Relaxed surfaces of GeGaSe (P-3m1)

Miller indices refer to the conventional cell with roughly a = 3.9 Å, c = 11.3 Å. A slab's termination, or an adsorbate's site, needn't be the most stable one. Unless it was free, the lattice is the bulk crystal's, which may come from another functional.

A (0001) slab (2 Ga, 2 Ge and 2 Se atoms), relaxed in r2SCAN+D4:
6
Lattice="3.8512 0 0 -1.9256 3.3352 0 0 0 21.8905" pbc="T T F"
Se 0 2.223 6.97
Ga 1.926 1.112 8.078
Ge 1.926 1.112 10.506
Ge 0 2.223 11.385
Ga 0 2.223 13.813
Se 1.926 1.112 14.921
